Relaxed structures from a DFT study of interstitial H in amorphous Ga-Zn oxide (Ga:Zn = 1:1)

They can include metastable forms and reference structures, such as a clean host or a free molecule. Learned potentials proposed many of the starting structures, and made any amorphous part.

A periodic cell (Ga36HO90Zn36, charge -1), relaxed in r2SCAN:
163
Lattice="12.6629 0 0 0 12.6629 0 0 0 12.6629" pbc="T T T"
O 12.013 12.155 0.075
O 1.034 7.198 0.201
O 9.255 0.946 0.412
O 6.52 1.583 0.39
Ga 3.651 9.968 0.432
Ga 0.549 10.765 0.354
Zn 7.662 12.509 0.386
O 2.323 11.21 0.533
Zn 2.32 0.485 0.551
O 3.52 1.972 0.591
Ga 12.294 8.007 1.057
Ga 10.84 0.495 1.165
O 7.914 3.822 1.326
O 0.393 4.371 1.293
O 11.897 2.026 1.359
O 8.851 6.38 1.379
Ga 6.981 6.324 1.46
Ga 7.691 9.513 1.478
Ga 9.519 4.598 1.657
O 0.323 9.596 1.746
O 7.048 11.213 1.666
O 4.118 6.524 1.987
O 6.53 8.132 1.951
O 3.771 9.38 2.137
Zn 6.81 2.574 2.243
O 1.333 0.439 2.295
Ga 3.744 2.227 2.397
O 5.06 3.454 2.443
O 11.566 6.989 2.353
O 9.29 9.211 2.439
Ga 0.527 2.089 2.714
O 10.374 12.225 2.658
Ga 4.87 8.045 2.753
Zn 12.299 5.261 2.911
Zn 1.879 9.385 2.911
O 4.229 0.493 2.967
Zn 9.796 7.347 3.016
O 2.196 2.932 3.067
O 10.598 4.252 3.051
Ga 4.597 5.101 3.085
O 6.401 5.656 3.101
Zn 6.049 12.2 3.098
Ga 10.092 10.547 3.419
O 7.227 1.122 3.502
Ga 2.565 12.567 3.553
Zn 9.049 0.427 3.869
O 2.507 10.809 4.082
O 1.355 8.084 4.233
O 8.809 6.441 4.337
O 12.577 2.418 4.444
Ga 7.526 5.213 4.541
O 11.488 10.053 4.494
O 5.953 10.945 4.543
O 8.046 3.491 4.639
O 3.63 5.205 4.625
O 4.814 8.209 4.584
O 8.845 11.248 4.605
Zn 10.445 3.161 4.674
O 0.604 5.314 4.735
Zn 1.64 3.62 4.821
Zn 4.266 10.179 4.869
Zn 2.288 6.579 5.022
Ga 12.418 8.528 4.987
O 2.218 0.593 5.235
Ga 6.966 2.101 5.168
O 10.049 1.356 5.267
O 5.229 2.561 5.347
O 11.142 7.24 5.274
Ga 7.462 10.51 5.532
O 7.701 8.659 5.743
Ga 6.121 7.667 5.814
Zn 9.244 7.422 5.93
Zn 1.776 11.325 5.895
Zn 0.292 1.249 5.999
Zn 3.806 1.416 5.989
Ga 11.958 5.733 6.002
O 6.497 5.854 5.976
Zn 4.434 4.223 6.141
O 10.766 4.364 6.223
O 2.662 3.144 6.403
Zn 11.4 10.801 6.352
O 7.542 0.889 6.461
O 3.334 10.389 6.594
O 0.215 12.053 6.655
Ga 9.39 0.66 6.821
O 12.595 9.139 6.752
O 2.6 6.993 6.922
O 4.584 0.17 7.229
O 7.123 10.983 7.274
O 9.999 11.642 7.3
O 5.416 8.179 7.437
Zn 3.434 8.626 7.41
O 0.21 2.303 7.73
Ga 9.763 4.688 7.711
O 12.365 6.255 7.728
O 9.327 6.53 7.697
Ga 6.359 12.639 7.705
O 8.226 3.754 7.785
Zn 6.792 5.004 7.818
O 5.042 4.198 7.946
Ga 1.839 3.05 8.034
Ga 12.523 8.085 8.25
Ga 3.785 11.332 8.177
Zn 6.642 9.509 8.489
O 9.708 1.326 8.571
Ga 2.287 6.337 8.586
Zn 0.569 11.565 8.605
Zn 5.298 6.883 8.944
O 2.364 12.278 8.893
Zn 5.114 2.583 8.962
O 1.664 4.637 8.954
H 0.056 10.101 8.971
O 6.515 1.258 9.081
Zn 11.478 2.121 9.099
Zn 8.118 2.337 9.128
O 3.215 9.633 9.094
O 5.424 11.227 9.132
Zn 10.291 11.989 9.172
O 3.079 2.449 9.321
O 10.685 4.297 9.331
Ga 9.41 7.479 9.265
Zn 12.497 5.173 9.496
O 1.127 7.484 9.502
O 11.096 8.261 9.451
O 8.222 8.824 9.517
O 12.055 0.132 9.558
O 6.886 5.975 9.576
O 3.712 6.253 9.728
O 5.755 8.477 10.092
Ga 2.792 0.833 10.159
Zn 3.384 4.404 10.421
Ga 4.246 9.296 10.526
O 10.207 10.818 10.671
O 8.207 3.505 10.842
Ga 5.675 11.94 10.799
O 5.122 3.43 10.94
Ga 9.698 4.633 10.893
O 9.295 6.446 10.861
Ga 11.427 9.484 10.854
Zn 8.406 10.201 10.95
O 4.447 0.636 11.028
Zn 6.555 4.718 11.002
Zn 7.096 7.536 11.073
O 11.604 2.214 11.21
Zn 1.549 8.188 11.231
O 7.406 11.821 11.25
Ga 12.415 0.582 11.271
O 0.068 4.753 11.374
O 0.493 9.855 11.413
O 1.549 0.847 11.479
O 4.775 10.601 11.796
O 3.405 8.403 11.994
Ga 4.986 2.05 12.162
O 2.977 5.084 12.203
O 6.198 6.184 12.434
O 11.064 8.497 12.425
O 8.037 8.859 12.403
Zn 8.317 2.518 12.522
Ga 11.98 3.434 12.605
O 10.288 4.266 12.632
Zn 4.138 6.539 12.63
Zn 9.492 7.488 12.553
Ga 1.251 5.388 12.652

A periodic cell (Ga36HO90Zn36, charge -1), relaxed in HSE06:
163
Lattice="12.6629 0 0 0 12.6629 0 0 0 12.6629" pbc="T T T"
O 12.022 12.152 0.078
O 1.022 7.187 0.191
O 9.269 0.926 0.398
O 6.522 1.581 0.374
Ga 3.633 9.954 0.425
Ga 0.545 10.754 0.353
Zn 7.662 12.507 0.376
Zn 2.329 0.473 0.541
O 2.315 11.196 0.527
O 3.536 1.958 0.575
Ga 12.292 8 1.05
Ga 10.847 0.49 1.165
O 7.937 3.789 1.325
O 0.384 4.374 1.291
O 11.909 2.015 1.365
O 8.841 6.375 1.374
Ga 6.976 6.347 1.46
Ga 7.696 9.518 1.486
Ga 9.517 4.601 1.643
O 0.326 9.583 1.737
O 7.058 11.215 1.67
O 4.14 6.526 1.992
O 6.533 8.142 1.963
O 3.762 9.361 2.123
Zn 6.789 2.566 2.213
O 1.358 0.43 2.289
O 11.559 6.979 2.337
Ga 3.738 2.229 2.376
O 5.051 3.454 2.441
O 9.29 9.219 2.444
Ga 0.535 2.06 2.724
O 10.379 12.219 2.653
Ga 4.871 8.051 2.754
O 4.239 0.501 2.949
Zn 12.281 5.247 2.912
Zn 1.872 9.381 2.922
O 2.196 2.931 3.042
Zn 9.796 7.349 3.007
O 10.569 4.257 3.053
Ga 4.602 5.1 3.084
O 6.411 5.64 3.086
Zn 6.064 12.209 3.102
Ga 10.097 10.549 3.422
O 7.24 1.143 3.503
Ga 2.589 12.564 3.542
Zn 9.063 0.422 3.871
O 2.53 10.809 4.069
O 1.343 8.087 4.249
O 8.807 6.456 4.339
O 12.625 2.381 4.448
Ga 7.518 5.242 4.54
O 11.485 10.048 4.498
O 3.643 5.218 4.621
O 4.841 8.228 4.579
O 5.965 10.972 4.561
O 8.849 11.248 4.603
Zn 10.231 3.241 4.7
O 8.05 3.521 4.68
O 0.598 5.303 4.739
Zn 1.619 3.588 4.811
Zn 4.284 10.186 4.872
Zn 2.27 6.564 5.03
Ga 12.411 8.528 5.004
O 2.252 0.58 5.223
Ga 6.974 2.103 5.165
O 10.021 1.39 5.264
O 5.244 2.561 5.345
O 11.144 7.238 5.28
Ga 7.47 10.526 5.543
Ga 6.128 7.686 5.823
O 7.702 8.677 5.758
Zn 9.243 7.426 5.937
Zn 1.805 11.338 5.881
Zn 0.297 1.243 6.005
Zn 3.824 1.413 5.988
Ga 11.954 5.726 5.997
O 6.508 5.88 5.975
Zn 4.423 4.212 6.134
O 10.744 4.382 6.234
O 2.659 3.136 6.399
Zn 11.416 10.805 6.357
O 7.547 0.899 6.461
O 3.349 10.395 6.595
O 0.238 12.044 6.654
Ga 9.393 0.671 6.819
O 12.575 9.128 6.769
O 2.59 7 6.925
O 4.592 0.173 7.242
O 7.131 10.999 7.282
O 10.011 11.66 7.287
O 5.415 8.183 7.441
Zn 3.434 8.629 7.408
O 0.224 2.292 7.742
Ga 9.768 4.711 7.733
O 12.361 6.243 7.721
O 9.327 6.545 7.709
Ga 6.366 12.651 7.702
O 8.241 3.772 7.801
Zn 6.792 5 7.812
O 5.047 4.197 7.934
Ga 1.845 3.048 8.03
Ga 3.794 11.33 8.178
Ga 12.502 8.062 8.25
Zn 6.637 9.514 8.489
O 9.716 1.331 8.564
Ga 2.274 6.335 8.579
Zn 0.578 11.57 8.61
O 1.664 4.634 8.941
O 2.377 12.268 8.899
Zn 5.111 2.588 8.963
Zn 5.29 6.888 8.956
H 0.002 10.112 8.986
O 6.524 1.27 9.068
Zn 11.488 2.102 9.104
Zn 8.131 2.343 9.126
O 3.213 9.632 9.092
O 5.421 11.216 9.135
Zn 10.3 11.986 9.164
O 3.075 2.443 9.318
O 10.685 4.318 9.345
Ga 9.399 7.485 9.276
Zn 12.505 5.165 9.504
O 1.112 7.473 9.495
O 11.087 8.251 9.457
O 8.21 8.822 9.527
O 12.057 0.129 9.572
O 6.873 5.974 9.574
O 3.696 6.254 9.714
O 5.744 8.478 10.101
Ga 2.797 0.832 10.154
Zn 3.382 4.414 10.423
Ga 4.237 9.297 10.523
O 10.204 10.806 10.659
O 8.216 3.508 10.85
Ga 11.428 9.484 10.845
Ga 5.663 11.921 10.8
O 5.121 3.433 10.94
Ga 9.697 4.64 10.9
O 9.28 6.447 10.865
O 4.456 0.634 11.011
Zn 6.562 4.718 11.004
Zn 8.408 10.197 10.961
Zn 7.087 7.539 11.072
O 11.62 2.209 11.22
Zn 1.537 8.181 11.225
Ga 12.424 0.58 11.279
O 7.388 11.806 11.254
O 0.082 4.735 11.377
O 0.486 9.848 11.416
O 1.557 0.834 11.471
O 4.752 10.6 11.795
O 3.396 8.402 11.985
Ga 4.992 2.043 12.144
O 2.972 5.088 12.207
O 6.199 6.188 12.441
O 11.066 8.495 12.419
O 8.034 8.859 12.416
Zn 8.336 2.504 12.52
Ga 11.985 3.43 12.61
O 10.299 4.271 12.629
Zn 4.133 6.538 12.639
Zn 9.491 7.494 12.553
Ga 1.247 5.381 12.656

A periodic cell (Ga36HO90Zn36, charge -1), relaxed in r2SCAN:
163
Lattice="12.6629 0 0 0 12.6629 0 0 0 12.6629" pbc="T T T"
Ga 1.281 5.171 0.094
Zn 4.104 6.57 0.064
O 0.859 6.963 0.082
O 12.025 12.031 0.087
Ga 0.561 10.646 0.334
O 6.526 1.536 0.424
Zn 7.63 12.46 0.428
Zn 2.303 0.482 0.467
O 9.245 0.854 0.49
O 3.516 1.982 0.529
Ga 3.579 9.919 0.463
O 2.29 11.2 0.516
Ga 12.268 7.887 1.055
Ga 10.866 0.397 1.169
O 11.889 1.938 1.259
O 7.979 3.755 1.278
O 0.415 4.144 1.396
O 8.837 6.365 1.391
Ga 6.971 6.353 1.526
Ga 9.545 4.59 1.621
Ga 7.703 9.496 1.591
O 0.407 9.438 1.703
O 7.074 11.198 1.755
O 4.121 6.517 2.067
O 6.537 8.131 2.081
O 1.419 0.6 2.214
Zn 6.848 2.565 2.224
O 3.735 9.328 2.153
Ga 3.801 2.229 2.33
O 5.12 3.453 2.399
O 11.562 6.871 2.352
Ga 0.647 2.343 2.473
O 9.314 9.207 2.532
Ga 4.85 8.042 2.835
O 10.476 12.216 2.753
O 4.31 0.5 2.879
Zn 12.275 5.161 3.001
Zn 9.837 7.321 3.049
Zn 1.857 9.342 3.009
O 2.348 3.033 3.058
O 10.542 4.224 3.06
Ga 4.596 5.053 3.126
O 6.419 5.599 3.129
Zn 6.085 12.24 3.14
O 7.312 1.173 3.546
Ga 10.118 10.536 3.522
Ga 2.618 12.628 3.458
Zn 9.117 0.453 3.901
O 2.518 10.867 4.008
O 12.627 2.482 4.208
O 8.837 6.447 4.372
O 1.372 8.137 4.425
Ga 7.522 5.265 4.593
O 4.806 8.294 4.645
O 11.506 10.036 4.608
O 5.953 11.037 4.622
O 0.659 5.219 4.661
O 3.691 5.228 4.684
O 8.87 11.301 4.675
Zn 10.183 3.392 4.79
Zn 1.663 3.495 4.848
O 8.114 3.546 4.774
Zn 4.253 10.257 4.887
O 2.322 0.636 5.138
Zn 2.257 6.519 5.122
Ga 6.991 2.138 5.196
Ga 12.435 8.532 5.201
Zn 12.287 1.041 5.317
O 10.227 1.376 5.351
O 5.28 2.637 5.391
O 11.133 7.253 5.377
Ga 7.46 10.567 5.595
O 7.684 8.719 5.737
Zn 1.792 11.488 5.8
Ga 6.105 7.728 5.872
Zn 3.84 1.462 5.976
O 6.5 5.92 6
Zn 9.229 7.476 5.951
Ga 12.139 5.789 6.086
Zn 4.482 4.314 6.214
O 10.901 4.427 6.294
O 0.082 12.174 6.353
O 7.616 0.927 6.465
O 2.688 3.121 6.466
Zn 11.36 10.746 6.491
O 3.249 10.451 6.586
H 0.673 6.707 6.654
Ga 9.424 0.657 6.881
O 2.924 6.93 6.966
O 12.483 9.17 7.003
O 4.632 0.176 7.171
O 7.144 11.029 7.349
Zn 3.416 8.693 7.426
O 9.977 11.635 7.375
O 5.417 8.211 7.508
Ga 6.376 0.031 7.722
O 8.986 6.654 7.737
Ga 9.973 4.964 7.823
O 8.434 3.932 7.864
Zn 6.992 5.182 7.867
Ga 1.785 3.055 8.05
O 5.186 4.365 7.98
O 0.263 2.046 8.148
Zn 0.552 0.091 8.164
O 11.537 6.191 8.184
Ga 3.736 11.412 8.151
Ga 12.258 7.908 8.319
O 1.289 4.738 8.5
Ga 2.249 6.287 8.522
Zn 6.538 9.539 8.547
O 9.704 1.286 8.643
O 2.396 12.534 8.77
O 6.532 1.379 9.021
Zn 5.181 2.753 8.982
Zn 5.175 6.782 8.965
Zn 8.148 2.454 9.073
O 3.092 9.731 9.087
O 5.357 11.247 9.138
Zn 11.32 2.268 9.238
Ga 9.321 7.58 9.294
Zn 10.197 11.946 9.269
O 3.058 2.682 9.428
O 1.005 7.388 9.426
O 10.668 4.156 9.49
O 10.938 8.56 9.465
O 12.101 12.221 9.607
Zn 12.445 5.122 9.662
O 6.825 6.032 9.709
O 8.065 8.851 9.657
O 3.561 6.126 9.78
Ga 2.794 0.983 10.149
O 5.548 8.418 10.117
Ga 4.072 9.295 10.527
Zn 3.444 4.362 10.603
O 9.369 6.474 10.846
Ga 5.567 11.889 10.832
O 8.176 3.501 10.905
Ga 9.631 4.651 10.941
O 10.053 10.9 10.869
O 4.429 0.663 10.998
O 5.189 3.427 10.991
Ga 11.285 9.574 11.002
Zn 6.574 4.755 11.121
Zn 6.953 7.6 11.107
Zn 8.277 10.22 11.06
Ga 12.404 0.361 11.189
O 11.467 1.94 11.193
Zn 1.421 8.049 11.199
O 7.291 11.844 11.291
O 1.498 0.859 11.415
O 0.299 4.372 11.389
O 0.427 9.764 11.366
O 4.683 10.558 11.811
O 3.254 8.373 12.01
Ga 5.027 2.023 12.169
O 3.038 5.025 12.373
Zn 8.347 2.414 12.512
Ga 11.938 3.22 12.515
O 6.158 6.22 12.519
O 10.993 8.51 12.521
O 7.96 8.852 12.495
O 10.387 4.293 12.613
Zn 9.414 7.488 12.553

A periodic cell (Ga36HO90Zn36, charge -1), relaxed in HSE06:
163
Lattice="12.6629 0 0 0 12.6629 0 0 0 12.6629" pbc="T T T"
Ga 1.274 5.174 0.095
Zn 4.102 6.565 0.072
O 0.859 6.964 0.088
O 12.027 12.033 0.087
Ga 0.553 10.643 0.332
O 6.529 1.54 0.417
Zn 7.629 12.463 0.421
Zn 2.317 0.472 0.46
O 9.256 0.84 0.474
O 3.533 1.972 0.521
Ga 3.565 9.911 0.457
O 2.28 11.188 0.512
Ga 12.27 7.885 1.057
Ga 10.868 0.396 1.169
O 11.896 1.932 1.26
O 7.998 3.735 1.289
O 0.415 4.141 1.392
O 8.83 6.356 1.394
Ga 6.967 6.367 1.528
Ga 9.545 4.59 1.624
Ga 7.708 9.498 1.594
O 0.403 9.437 1.697
O 7.083 11.198 1.754
O 4.138 6.52 2.071
O 6.538 8.138 2.083
O 3.727 9.314 2.139
O 1.437 0.599 2.205
Zn 6.836 2.568 2.218
Ga 3.799 2.231 2.319
O 11.56 6.866 2.345
O 5.111 3.456 2.406
Ga 0.652 2.328 2.471
O 9.315 9.213 2.535
Ga 4.852 8.049 2.832
O 10.473 12.214 2.751
O 4.313 0.504 2.861
O 2.347 3.027 3.043
Zn 12.272 5.156 3.001
Zn 9.839 7.322 3.05
Zn 1.849 9.343 3.012
O 10.535 4.226 3.065
Ga 4.6 5.057 3.129
O 6.423 5.595 3.122
Zn 6.091 12.241 3.139
Ga 2.631 12.625 3.446
O 7.316 1.182 3.548
Ga 10.12 10.539 3.524
Zn 9.115 0.446 3.906
O 2.528 10.869 3.997
O 12.645 2.46 4.2
O 8.828 6.46 4.372
O 1.357 8.14 4.426
Ga 7.516 5.281 4.592
O 4.824 8.307 4.637
O 11.501 10.031 4.61
O 5.956 11.053 4.632
O 0.649 5.212 4.672
O 3.692 5.234 4.681
O 8.869 11.296 4.673
Zn 10.151 3.412 4.8
Zn 1.658 3.485 4.837
O 8.096 3.562 4.783
Zn 4.259 10.261 4.89
O 2.345 0.628 5.119
Zn 2.24 6.516 5.128
Ga 6.991 2.14 5.193
Ga 12.427 8.528 5.212
Zn 12.255 1.039 5.316
O 10.217 1.381 5.355
O 5.281 2.625 5.383
O 11.127 7.254 5.377
Ga 7.46 10.576 5.599
O 7.678 8.732 5.753
Zn 1.804 11.5 5.785
Ga 6.104 7.74 5.878
Zn 3.846 1.453 5.976
O 6.51 5.94 6.001
Zn 9.219 7.475 5.958
Ga 12.126 5.791 6.085
Zn 4.468 4.289 6.206
O 10.891 4.431 6.297
O 0.095 12.181 6.354
O 7.62 0.937 6.463
O 2.679 3.11 6.463
Zn 11.373 10.755 6.488
H 0.666 6.723 6.648
O 3.254 10.464 6.587
Ga 9.422 0.659 6.886
O 2.905 6.947 6.97
O 12.463 9.161 7.01
O 4.635 0.183 7.19
Zn 3.412 8.705 7.427
O 7.146 11.045 7.35
O 9.986 11.645 7.371
O 5.411 8.22 7.508
Ga 6.381 0.043 7.716
O 9.008 6.658 7.747
Ga 9.977 4.967 7.829
O 8.441 3.94 7.879
Zn 6.984 5.165 7.862
O 5.192 4.342 7.963
Ga 1.79 3.056 8.051
Zn 0.557 0.1 8.168
O 0.271 2.053 8.159
O 11.551 6.179 8.168
Ga 3.738 11.414 8.154
Ga 12.252 7.896 8.32
O 1.3 4.736 8.502
Ga 2.243 6.29 8.518
Zn 6.539 9.544 8.543
O 9.711 1.29 8.639
O 2.402 12.533 8.772
O 6.542 1.381 9.014
Zn 5.176 2.744 8.985
Zn 5.171 6.798 8.972
Zn 8.159 2.455 9.078
O 3.091 9.736 9.089
O 5.349 11.235 9.142
Zn 11.324 2.268 9.249
Ga 9.311 7.576 9.305
Zn 10.211 11.949 9.265
O 3.056 2.676 9.428
O 1 7.383 9.426
O 10.671 4.164 9.497
O 10.937 8.531 9.476
O 12.103 12.245 9.614
Zn 12.454 5.116 9.657
O 6.811 6.031 9.7
O 8.059 8.847 9.659
O 3.558 6.12 9.762
Ga 2.799 0.981 10.147
O 5.543 8.425 10.125
Ga 4.071 9.304 10.524
Zn 3.447 4.367 10.601
Ga 5.561 11.879 10.829
O 8.184 3.504 10.912
Ga 9.636 4.649 10.946
O 9.349 6.467 10.853
O 10.057 10.878 10.851
O 4.439 0.664 10.986
O 5.19 3.429 10.992
Ga 11.28 9.555 11.002
Zn 6.58 4.755 11.115
Zn 6.946 7.598 11.104
Zn 8.281 10.212 11.066
Ga 12.414 0.368 11.198
O 11.488 1.947 11.202
Zn 1.415 8.049 11.2
O 7.278 11.825 11.297
O 1.51 0.847 11.412
O 0.288 4.383 11.399
O 0.414 9.759 11.371
O 4.663 10.565 11.811
O 3.252 8.378 12
Ga 5.035 2.019 12.158
O 3.025 5.034 12.367
Zn 8.357 2.412 12.52
Ga 11.94 3.225 12.526
O 6.162 6.221 12.524
O 10.995 8.496 12.521
O 7.964 8.848 12.504
O 10.385 4.29 12.619
Zn 9.412 7.482 12.559

A periodic cell (Ga36HO90Zn36, charge -1), relaxed in r2SCAN:
163
Lattice="12.6629 0 0 0 12.6629 0 0 0 12.6629" pbc="T T T"
Ga 1.303 5.187 0.118
O 12.046 12.056 0.068
O 0.941 6.99 0.237
Ga 0.605 10.691 0.341
O 6.569 1.545 0.394
Ga 3.622 9.926 0.411
Zn 7.658 12.471 0.381
Zn 2.352 0.511 0.476
O 9.285 0.846 0.484
O 2.348 11.226 0.48
O 3.558 2.014 0.559
Ga 12.308 7.921 1.15
Ga 10.898 0.389 1.19
O 11.879 1.972 1.231
O 8.029 3.744 1.244
O 0.442 4.171 1.442
O 8.878 6.397 1.407
Ga 6.995 6.393 1.474
Ga 7.704 9.53 1.517
Ga 9.573 4.611 1.58
O 0.404 9.517 1.728
O 7.062 11.227 1.708
O 4.282 6.469 2.011
O 6.548 8.163 2.034
O 3.731 9.337 2.107
O 1.395 0.609 2.191
Zn 6.905 2.561 2.199
Ga 3.825 2.285 2.365
Ga 0.643 2.364 2.45
O 5.189 3.468 2.439
O 11.607 6.948 2.494
O 9.299 9.221 2.474
Ga 4.852 8.063 2.766
O 10.536 12.172 2.776
O 4.281 0.537 2.897
O 10.57 4.275 3.031
Zn 12.32 5.2 3.036
Zn 9.794 7.377 3.008
Zn 1.867 9.331 2.998
O 2.339 3.01 3.111
O 6.61 5.647 3.147
Zn 6.057 12.28 3.077
Ga 4.782 5.092 3.166
O 7.34 1.169 3.528
Ga 10.143 10.472 3.532
Ga 2.583 12.65 3.458
Zn 9.113 0.389 3.887
O 2.489 10.879 3.976
O 12.567 2.436 4.185
O 1.423 8.069 4.343
O 5.87 11.068 4.54
Ga 7.736 5.337 4.615
O 9.147 6.503 4.569
O 4.674 8.249 4.58
O 11.396 9.72 4.64
O 8.849 11.241 4.636
Zn 10.263 3.307 4.702
O 8.169 3.559 4.737
O 3.845 5.291 4.702
O 0.705 5.186 4.772
Zn 4.202 10.238 4.839
Zn 1.573 3.392 4.898
Zn 2.329 6.488 5.021
O 2.26 0.607 5.156
Ga 7.036 2.149 5.181
Ga 12.429 8.22 5.19
Zn 12.269 0.936 5.263
O 10.227 1.342 5.317
O 5.291 2.553 5.349
O 7.45 8.691 5.522
Ga 7.364 10.539 5.468
Ga 5.952 7.655 5.8
Zn 1.728 11.395 5.777
Zn 3.844 1.379 5.935
Ga 11.992 5.917 5.933
O 6.623 5.929 5.987
Zn 9.03 7.655 6.095
Zn 4.47 4.189 6.169
O 10.871 4.443 6.193
O 0.018 12.07 6.32
O 7.633 0.9 6.445
O 2.691 3.086 6.45
Zn 11.329 10.502 6.526
O 3.23 10.415 6.557
Ga 9.447 0.66 6.877
O 0.086 9.107 6.937
O 2.525 6.96 6.962
O 4.641 0.121 7.146
O 9.815 8.992 7.288
O 7.152 10.952 7.26
O 5.292 8.137 7.447
Zn 3.274 8.65 7.381
H 9.246 9.773 7.411
O 10.032 11.661 7.363
Ga 9.901 4.784 7.715
Ga 6.393 12.63 7.682
O 8.388 3.758 7.773
Zn 6.966 5.046 7.813
O 12.095 6.205 7.828
O 9.165 6.485 7.76
O 5.176 4.248 7.92
Zn 0.549 0.067 8.095
O 0.284 2.044 8.104
Ga 1.848 2.989 8.064
Ga 3.745 11.352 8.124
Ga 12.522 7.943 8.32
Zn 6.505 9.498 8.493
O 9.759 1.308 8.635
Ga 2.33 6.243 8.61
O 1.55 4.609 8.828
O 2.387 12.446 8.76
Zn 5.258 6.773 8.918
O 6.547 1.282 9.023
Zn 5.188 2.652 8.955
Ga 9.506 7.802 9.007
Zn 8.148 2.37 9.105
O 3.157 9.671 9.078
O 5.396 11.225 9.091
Zn 11.359 2.314 9.212
Zn 10.278 11.942 9.251
O 3.143 2.534 9.385
O 10.719 4.303 9.4
O 8.123 8.861 9.55
Zn 12.53 5.169 9.607
O 6.842 5.904 9.61
O 1.109 7.311 9.573
O 11.201 8.348 9.576
O 12.154 12.26 9.606
O 3.706 6.115 9.783
Ga 2.825 0.873 10.144
O 5.674 8.387 10.075
Zn 3.418 4.306 10.532
Ga 4.161 9.205 10.501
O 9.274 6.571 10.792
O 10.123 10.787 10.776
Ga 5.622 11.859 10.792
O 8.243 3.501 10.854
Ga 9.621 4.766 10.866
Zn 7.185 7.479 10.904
O 4.444 0.591 11.043
O 5.193 3.381 10.957
Ga 11.376 9.503 11.033
Zn 8.316 10.191 11.008
Zn 6.577 4.7 11.084
Ga 12.437 0.405 11.185
O 11.497 1.99 11.152
O 7.352 11.832 11.243
Zn 1.478 8.032 11.315
O 1.534 0.881 11.422
O 0.259 4.457 11.425
O 0.503 9.76 11.402
O 4.752 10.508 11.761
O 3.341 8.336 12
Ga 5.044 2 12.161
O 3.037 5.016 12.304
Zn 8.416 2.424 12.477
Ga 11.918 3.263 12.489
O 6.236 6.181 12.458
Zn 9.455 7.505 12.518
O 8.007 8.865 12.451
O 10.378 4.352 12.552
O 11.055 8.487 12.572
Zn 4.195 6.497 12.655
